Relaxed surfaces of SrLa2Ta2N6 (I4/mmm)

Miller indices refer to the conventional cell with roughly a = 4.1 Å, c = 20.3 Å. A slab's termination, or an adsorbate's site, needn't be the most stable one. Unless it was free, the lattice is the bulk crystal's, which may come from another functional.

A (001) slab (8 La, 24 N, 4 Sr and 8 Ta atoms), relaxed in r2SCAN:
44
Lattice="4.0788 0 0 0 8.1576 0 0 0 36.0088" pbc="T T F"
Sr 0 0 8.122
N 2.039 0 9.348
N 0 2.007 9.638
N 0 6.15 9.638
Ta 2.039 2.046 9.933
Ta 2.039 6.112 9.933
N 2.039 4.079 9.989
La 0 4.079 11.392
La 0 0 11.567
N 2.039 1.79 11.827
N 2.039 6.367 11.827
N 0 0 14.009
N 0 4.079 13.951
La 2.039 2.022 14.339
La 2.039 6.135 14.339
Ta 0 0 15.91
Ta 0 4.079 15.857
N 2.039 0 16.203
N 0 2.043 16.182
N 2.039 4.079 16.162
N 0 6.115 16.182
Sr 2.039 2.059 18.004
Sr 2.039 6.099 18.004
N 2.039 0 19.806
N 0 2.043 19.827
N 2.039 4.079 19.847
N 0 6.115 19.827
Ta 0 0 20.099
Ta 0 4.079 20.152
La 2.039 2.022 21.669
La 2.039 6.135 21.669
N 0 0 21.999
N 0 4.079 22.058
N 2.039 1.79 24.182
N 2.039 6.367 24.182
La 0 0 24.442
La 0 4.079 24.616
N 2.039 4.079 26.02
Ta 2.039 2.046 26.076
Ta 2.039 6.112 26.076
N 0 2.007 26.371
N 0 6.15 26.371
N 2.039 0 26.661
Sr 0 0 27.886

A (001) slab (8 La, 24 N, 4 Sr and 8 Ta atoms), relaxed in r2SCAN:
44
Lattice="4.0788 0 0 0 8.1576 0 0 0 33.8852" pbc="T T F"
N 4.077 4.289 7.809
N 4.077 7.933 7.808
La 2.037 6.112 8.12
La 2.037 2.035 8.271
Ta 4.077 4.122 9.676
Ta 4.077 8.102 9.675
N 4.077 2.032 9.799
N 2.037 0.021 9.972
N 2.037 4.042 9.972
N 4.077 6.111 10.136
Sr 2.037 2.029 11.845
Sr 2.037 6.115 11.817
N 4.077 2.031 13.559
N 2.037 4.081 13.639
N 4.077 6.112 13.744
N 2.037 8.143 13.655
Ta 4.077 4.055 13.94
Ta 4.077 0.008 13.959
La 2.037 2.039 15.508
La 2.037 6.102 15.457
N 4.077 3.982 15.843
N 4.077 0.084 15.865
N 2.037 2.123 17.994
N 2.037 6.02 17.972
La 4.077 4.065 18.329
La 4.077 0.003 18.38
Ta 2.037 2.049 19.897
Ta 2.037 6.097 19.878
N 2.037 8.15 20.093
N 4.077 2.024 20.197
N 4.077 6.119 20.181
N 2.037 4.074 20.277
Sr 4.077 4.076 21.991
Sr 4.077 8.147 22.02
N 2.037 8.151 23.701
N 4.077 2.063 23.864
N 4.077 6.084 23.864
N 2.037 4.073 24.037
Ta 2.037 1.983 24.16
Ta 2.037 6.16 24.162
La 4.077 4.07 25.566
La 4.077 8.15 25.717
N 2.037 1.816 26.028
N 2.037 6.33 26.029

A (105) slab (8 La, 24 N, 4 Sr and 8 Ta atoms), relaxed in r2SCAN:
44
Lattice="4.0788 0 0 -2.0394 14.4118 0 0 0 27.2307" pbc="T T F"
N 0 9.525 8.539
N 0 14.135 8.751
N 2.039 5.781 8.852
La 2.039 8.454 8.962
Ta 2.039 14.266 9.301
Sr 2.039 2.74 9.444
Ta 0 5.703 9.399
La 0 11.501 9.598
N 0 1.362 10.376
N 0 4.14 10.399
N 2.039 12.835 10.559
N 0 6.932 10.849
N 2.039 9.91 11.032
N 2.039 2.866 12.02
La 2.039 5.452 12.008
Sr 2.039 0.006 12.081
Ta 0 2.762 12.121
Ta 2.039 11.38 12.191
N 0 11.728 12.367
La 0 8.773 12.474
N 0 1.196 13.347
N 0 4.265 13.492
N 2.039 7.225 13.739
N 2.039 10.294 13.884
La 2.039 2.717 14.757
N 0 14.174 14.864
Ta 0 0.11 15.04
Ta 2.039 8.728 15.11
Sr 0 11.484 15.149
La 0 6.039 15.223
N 0 8.624 15.211
N 0 1.58 16.198
N 2.039 4.559 16.381
N 2.039 13.067 16.671
N 2.039 7.35 16.832
N 2.039 10.129 16.854
La 0 14.401 17.632
Ta 2.039 5.787 17.832
Sr 0 8.751 17.787
Ta 2.039 11.636 17.93
La 0 3.036 18.269
N 0 5.709 18.379
N 0 11.767 18.479
N 2.039 1.965 18.692

A (103) slab (6 La, 18 N, 3 Sr and 6 Ta atoms), relaxed in r2SCAN:
33
Lattice="4.0788 0 0 -2.0394 11.8808 0 0 0 27.7476" pbc="T T F"
N 2.039 2.172 8.302
La 0 3.142 8.693
N 0 0.62 9.717
Ta 2.039 0.896 9.787
N 0 4.94 10.41
Sr 2.039 9.929 10.472
N 2.039 7.304 10.87
Ta 0 6.708 11.047
N 2.039 2.126 11.248
N 0 11.059 11.249
La 2.039 4.379 12.003
La 0 1.065 12.343
N 0 6.251 12.886
N 2.039 10.163 13.115
Ta 0 10.474 13.157
N 0 3.244 13.634
Sr 2.039 7.68 13.874
N 2.039 0.235 14.113
Ta 0 4.886 14.591
N 2.039 5.197 14.632
N 0 9.109 14.862
La 2.039 2.414 15.405
La 2.039 10.981 15.745
N 0 1.353 16.5
N 0 4.301 16.499
Ta 0 8.652 16.7
N 2.039 8.055 16.877
Sr 2.039 5.43 17.275
N 0 10.42 17.338
Ta 0 2.583 17.96
N 2.039 2.859 18.03
La 2.039 0.337 19.054
N 0 1.307 19.446

A (101) slab (6 La, 18 N, 3 Sr and 6 Ta atoms), relaxed in r2SCAN:
33
Lattice="4.0788 0 0 -2.0394 10.3866 0 0 0 26.9221" pbc="T T F"
N 0 2.226 7.683
Ta 2.039 2.55 8.036
N 2.039 4.305 8.758
La 2.039 6.771 8.841
N 0 8.13 9.024
Sr 0 0.048 9.363
N 2.039 1.633 9.719
La 0 3.649 10.244
N 0 5.964 10.99
Ta 0 7.865 11.042
N 2.039 8.161 11.098
N 0 1.316 11.705
Ta 2.039 1.602 11.892
N 2.039 3.473 12.268
La 2.039 5.968 12.769
N 0 7.884 13.169
Sr 2.039 9.586 13.461
N 2.039 0.901 13.753
La 0 2.816 14.154
N 0 5.312 14.654
Ta 0 7.182 15.03
N 2.039 7.468 15.218
N 0 0.624 15.824
Ta 2.039 0.92 15.88
N 2.039 2.82 15.932
La 2.039 5.136 16.678
N 0 7.152 17.203
Sr 2.039 8.737 17.56
N 2.039 0.655 17.898
La 0 2.014 18.081
N 0 4.479 18.164
Ta 0 6.235 18.886
N 2.039 6.559 19.24
